Relaxed crystal structures

Ba3Fe2O5Br2 (I213), relaxed in r2SCAN+rVV10:
{"group": "I2_13", "cell": {"a": 10.036}, "sites": [["Ba", "12b", 0.4024, 0, 0.25], ["Fe", "8a", 0.0941, 0.0941, 0.0941], ["O", "8a", 0.4888, 0.4888, 0.4888], ["O", "12b", 0.1348, 0, 0.25], ["Br", "8a", 0.3088, 0.3088, 0.3088]]}

BaFe3O6 (Cmcm), relaxed in r2SCAN+rVV10:
{"group": "Cmcm", "cell": {"a": 8.721, "b": 5.201, "c": 12.52}, "sites": [["Ba", "4c", 0, 0.6812, 0.25], ["Fe", "4a", 0, 0, 0], ["Fe", "8e", 0.3376, 0, 0], ["O", "8f", 0, 0.3479, 0.0889], ["O", "16h", 0.3435, 0.344, 0.079]]}

Fe2O2Br (Immm), relaxed in r2SCAN+rVV10:
{"group": "Immm", "cell": {"a": 3.784, "b": 3.5, "c": 11.291}, "sites": [["Br", "2a", 0, 0, 0], ["Fe", "4j", 0.5, 0, 0.3172], ["O", "4i", 0, 0, 0.2843]]}

Fe3O3Br2 (Immm), relaxed in r2SCAN+rVV10:
{"group": "Immm", "cell": {"a": 3.742, "b": 3.309, "c": 20.572}, "sites": [["Fe", "2a", 0, 0, 0], ["O", "2b", 0, 0.5, 0.5], ["Fe", "4i", 0, 0, 0.4085], ["O", "4j", 0.5, 0, 0.4353], ["Br", "4j", 0.5, 0, 0.1792]]}
